Relaxed structures: Pm-3m LaPd3(111) on Fm-3m ThGe(100)

3 cells of LaPd3(111) on 5 of ThGe(100), with [10-1] along [001]; the film is strained by +2.7% and −1.2% in the plane and −0.5% along its normal. The learned potential PET-MAD placed the film on the substrate, for up to three pairs of terminations. DFT then relaxed up to 6 Å on each side of the interface, with the rest of the substrate held and the rest of the film rigid, and the same atoms of each slab alone.

The interface (20 Ge, 15 La, 45 Pd and 20 Th atoms), relaxed in r2SCAN+rVV10:
100
Lattice="4.2951 4.2951 0 -12.8853 8.5902 0 0 0 34.56" pbc="T T F"
Ge -4.288 4.295 6.552
Ge 0.007 4.295 6.552
Ge -12.878 8.59 6.552
Ge -8.583 8.59 6.552
Ge -4.288 8.59 6.552
Th -2.142 2.148 6.721
Th -6.438 6.444 6.721
Th -2.142 6.444 6.721
Th -10.733 10.739 6.721
Th -6.437 10.739 6.721
Th 0.002 0.004 9.671
Ge -2.149 2.153 9.653
Ge 2.146 2.153 9.653
Th -4.293 4.299 9.671
Th 0.002 4.299 9.671
Ge -6.445 6.448 9.653
Ge -2.15 6.448 9.653
Th -8.588 8.595 9.671
Th -4.293 8.595 9.671
Ge -6.445 10.743 9.653
Th -2.138 6.44 12.613
Ge -8.647 8.525 12.647
Ge -8.652 12.819 12.636
Th -2.173 2.134 12.709
Th 2.075 2.089 12.709
Ge -4.29 4.306 12.68
Ge -0.009 4.266 12.694
Th -6.457 6.413 12.716
Ge -4.329 8.575 12.697
Th -6.503 10.665 12.717
Ge -2.069 6.511 15.499
Th -8.852 8.424 15.528
Th -8.747 12.635 15.505
Th 0.023 4.327 15.73
Th -4.21 4.382 15.69
Th -4.261 8.57 15.704
Ge -2.11 2.153 15.829
Ge 1.917 1.955 15.855
Ge -6.455 6.455 15.86
Ge -6.629 10.504 15.978
Pd 2.025 3.272 18.148
Pd -10.245 9.093 18.094
Pd -8.146 11.128 18.07
Pd -6.76 5.324 18.184
Pd 1.128 6.181 18.195
Pd -5.182 10.414 18.156
Pd -1.232 3.906 18.339
Pd -4.574 7.464 18.346
La -0.243 1.236 18.409
La -1.715 6.775 18.429
La -7.344 8.273 18.428
Pd -3.895 4.616 18.479
La -10.814 7.304 20.647
Pd 1.399 1.573 20.71
Pd -1.484 2.256 20.742
Pd 3.531 3.697 20.658
La 0.677 4.42 20.702
Pd -7.963 6.567 20.683
Pd -2.945 8.019 20.705
Pd -5.768 8.752 20.7
Pd -8.668 9.447 20.682
Pd -4.341 2.96 20.759
Pd -2.208 5.147 20.78
La -5.119 5.849 20.795
Pd 0.174 2.764 23.115
La -2.69 3.48 23.115
Pd -5.553 4.196 23.115
Pd 2.321 4.912 23.115
Pd -0.542 5.628 23.115
Pd -3.405 6.344 23.115
Pd -6.269 7.059 23.115
Pd -9.132 7.775 23.115
Pd -11.996 8.491 23.115
La -4.121 9.207 23.115
Pd -6.985 9.923 23.115
La -9.848 10.639 23.115
La -0.307 1.1 25.505
Pd 1.822 3.265 25.519
Pd -0.971 3.981 25.514
Pd -3.905 4.697 25.519
Pd -6.698 5.413 25.514
Pd 1.111 6.063 25.513
La -1.739 6.827 25.505
Pd -4.616 7.495 25.513
La -7.466 8.259 25.505
Pd -10.343 8.926 25.513
Pd -5.337 10.424 25.519
Pd -8.129 11.14 25.514
Pd 1.382 1.599 27.814
Pd -1.526 2.319 27.805
Pd -4.345 3.031 27.814
Pd 3.496 3.711 27.811
Pd -2.231 5.142 27.811
Pd -7.958 6.574 27.811
Pd -2.957 8.046 27.805
Pd -5.777 8.758 27.814
Pd -8.684 9.477 27.805
La 0.64 4.456 28.027
La -5.087 5.888 28.027
La -10.813 7.319 28.027

The strained slab of Pm-3m LaPd3(111) alone (15 La and 45 Pd atoms), relaxed in r2SCAN+rVV10:
60
Lattice="4.2951 4.2951 0 -12.8853 8.5902 0 0 0 23.04" pbc="T T F"
La -0.399 0.951 6.585
La -1.831 6.676 6.585
La -7.558 8.108 6.585
Pd 1.771 3.071 6.845
Pd -1.161 3.79 6.841
Pd -3.955 4.503 6.845
Pd -6.887 5.222 6.841
Pd 1.054 6.01 6.842
Pd -4.672 7.441 6.843
Pd -10.398 8.873 6.843
Pd -5.387 10.23 6.845
Pd -8.319 10.948 6.841
Pd 1.218 1.424 9.126
Pd -1.583 2.136 9.127
Pd 3.422 3.625 9.126
La 0.546 4.301 9.137
Pd -2.305 5.057 9.126
La -5.181 5.733 9.137
Pd -8.032 6.488 9.126
Pd -0.213 7.151 9.126
Pd -3.015 7.863 9.127
Pd -5.94 8.583 9.126
Pd -8.742 9.294 9.128
La -6.613 11.46 9.137
Pd 0.061 2.636 11.522
La -2.802 3.352 11.522
Pd -5.665 4.068 11.522
Pd 2.209 4.784 11.522
Pd -0.655 5.5 11.522
Pd -3.518 6.215 11.522
Pd -6.381 6.931 11.522
Pd -9.245 7.647 11.522
Pd -12.108 8.363 11.522
La -4.234 9.079 11.522
Pd -7.097 9.795 11.522
La -9.961 10.511 11.522
La -0.42 0.972 13.912
Pd 1.71 3.137 13.926
Pd -1.083 3.853 13.921
Pd -4.017 4.569 13.926
Pd -6.81 5.285 13.921
Pd 0.999 5.935 13.92
La -1.851 6.699 13.912
Pd -4.728 7.367 13.92
La -7.578 8.131 13.912
Pd -10.455 8.798 13.92
Pd -5.449 10.295 13.926
Pd -8.242 11.012 13.921
Pd 1.269 1.471 16.222
Pd -1.638 2.191 16.212
Pd 3.383 3.582 16.218
Pd -2.344 5.014 16.218
Pd -8.07 6.446 16.218
Pd -0.162 7.198 16.222
Pd -3.07 7.918 16.212
Pd -5.889 8.63 16.222
Pd -8.796 9.349 16.212
La 0.528 4.328 16.435
La -5.199 5.759 16.435
La -6.631 11.486 16.435
